Relaxed surfaces of Sc2AsS (R-3m)

Miller indices refer to the conventional cell with roughly a = 3.8 Å, c = 18.6 Å. A slab's termination, or an adsorbate's site, needn't be the most stable one. Unless it was free, the lattice is the bulk crystal's, which may come from another functional.

A (10-14) slab with H added as an adsorbate (6 As, 1 H, 6 S and 12 Sc atoms), relaxed in RPBE with the first 16 atoms held:
25
Lattice="-7.6529 0 0 -3.8265 -7.6501 0 0 0 20.3204" pbc="T T F"
As -9.566 -5.756 5.992
As -5.74 -5.756 5.992
S -5.74 -1.904 6.167
S -1.913 -1.904 6.167
Sc -7.653 -3.842 6.33
Sc -3.826 -3.842 6.33
Sc -7.653 -7.644 6.399
Sc -3.826 -7.644 6.399
Sc -9.566 -5.77 8.889
Sc -5.74 -5.77 8.889
As -7.653 -3.828 8.91
As -3.826 -3.828 8.91
Sc -5.74 -1.886 8.932
Sc -1.913 -1.886 8.932
S -7.653 -0.003 8.91
S -3.826 -0.003 8.91
Sc -7.653 -0.022 11.434
Sc -7.653 -3.845 11.503
Sc -3.826 -3.811 11.498
S -9.599 -5.739 11.597
S -5.707 -5.739 11.597
Sc -7.653 -7.636 11.775
As -5.763 -1.928 11.797
As -1.89 -1.928 11.797
H -7.653 -7.324 13.578

A (10-14) slab with H added as an adsorbate (6 As, 1 H, 6 S and 12 Sc atoms), relaxed in RPBE with the first 16 atoms held:
25
Lattice="-7.6529 0 0 -3.8265 -7.6501 0 0 0 20.3204" pbc="T T F"
As -9.566 -5.756 5.992
As -5.74 -5.756 5.992
S -5.74 -1.904 6.167
S -1.913 -1.904 6.167
Sc -7.653 -3.842 6.33
Sc -3.826 -3.842 6.33
Sc -7.653 -7.644 6.399
Sc -3.826 -7.644 6.399
Sc -9.566 -5.77 8.889
Sc -5.74 -5.77 8.889
As -7.653 -3.828 8.91
As -3.826 -3.828 8.91
Sc -5.74 -1.886 8.932
Sc -1.913 -1.886 8.932
S -7.653 -0.003 8.91
S -3.826 -0.003 8.91
Sc -3.826 -0.075 11.417
S -9.391 -5.759 11.48
S -5.914 -5.759 11.48
Sc -7.653 -3.762 11.484
Sc -3.826 -7.432 11.631
Sc -3.826 -4.045 11.636
As -5.74 -1.904 11.825
As -1.913 -1.904 11.825
H -3.826 -5.775 12.912

A (10-14) slab with OH added as an adsorbate (6 As, 1 H, 1 O, 6 S and 12 Sc atoms), relaxed in RPBE with the first 16 atoms held:
26
Lattice="-7.6529 0 0 -3.8265 -7.6501 0 0 0 20.3204" pbc="T T F"
As -9.566 -5.756 5.992
As -5.74 -5.756 5.992
S -5.74 -1.904 6.167
S -1.913 -1.904 6.167
Sc -7.653 -3.842 6.33
Sc -3.826 -3.842 6.33
Sc -7.653 -7.644 6.399
Sc -3.826 -7.644 6.399
Sc -9.566 -5.77 8.889
Sc -5.74 -5.77 8.889
As -7.653 -3.828 8.91
As -3.826 -3.828 8.91
Sc -5.74 -1.886 8.932
Sc -1.913 -1.886 8.932
S -7.653 -0.003 8.91
S -3.826 -0.003 8.91
Sc -3.826 -0.019 11.421
Sc -7.652 -3.809 11.496
Sc -3.826 -3.832 11.495
S -9.544 -5.741 11.61
S -5.762 -5.741 11.61
As -5.722 -1.922 11.797
As -1.93 -1.922 11.798
Sc -3.826 -7.631 12.141
O -3.823 -7.406 14.006
H -7.625 -0.257 14.829

A (10-14) slab with OH added as an adsorbate (6 As, 1 H, 1 O, 6 S and 12 Sc atoms), relaxed in RPBE with the first 16 atoms held:
26
Lattice="-7.6529 0 0 -3.8265 -7.6501 0 0 0 20.3204" pbc="T T F"
As -9.566 -5.756 5.992
As -5.74 -5.756 5.992
S -5.74 -1.904 6.167
S -1.913 -1.904 6.167
Sc -7.653 -3.842 6.33
Sc -3.826 -3.842 6.33
Sc -7.653 -7.644 6.399
Sc -3.826 -7.644 6.399
Sc -9.566 -5.77 8.889
Sc -5.74 -5.77 8.889
As -7.653 -3.828 8.91
As -3.826 -3.828 8.91
Sc -5.74 -1.886 8.932
Sc -1.913 -1.886 8.932
S -7.653 -0.003 8.91
S -3.826 -0.003 8.91
Sc -3.824 -0.09 11.413
S -9.359 -5.762 11.459
S -5.933 -5.761 11.452
Sc -7.652 -3.752 11.481
Sc -3.846 -7.415 11.731
Sc -3.844 -4.051 11.692
As -5.749 -1.895 11.845
As -1.917 -1.911 11.846
O -3.877 -5.772 13.218
H -3.066 -5.769 13.757

A (10-14) slab (6 As, 6 S and 12 Sc atoms), relaxed in RPBE with the first 16 atoms held:
24
Lattice="-7.6529 0 0 -3.8265 -7.6501 0 0 0 20.3204" pbc="T T F"
As -9.566 -5.756 5.992
As -5.74 -5.756 5.992
S -5.74 -1.904 6.167
S -1.913 -1.904 6.167
Sc -7.653 -3.842 6.33
Sc -3.826 -3.842 6.33
Sc -7.653 -7.644 6.399
Sc -3.826 -7.644 6.399
Sc -9.566 -5.77 8.889
Sc -5.74 -5.77 8.889
As -7.653 -3.828 8.91
As -3.826 -3.828 8.91
Sc -5.74 -1.886 8.932
Sc -1.913 -1.886 8.932
S -7.653 -0.003 8.91
S -3.826 -0.003 8.91
Sc -7.652 -0.029 11.425
Sc -3.826 -0.021 11.421
Sc -7.652 -3.822 11.491
Sc -3.826 -3.824 11.49
S -9.565 -5.764 11.656
S -5.74 -5.764 11.656
As -5.736 -1.911 11.829
As -1.915 -1.911 11.83
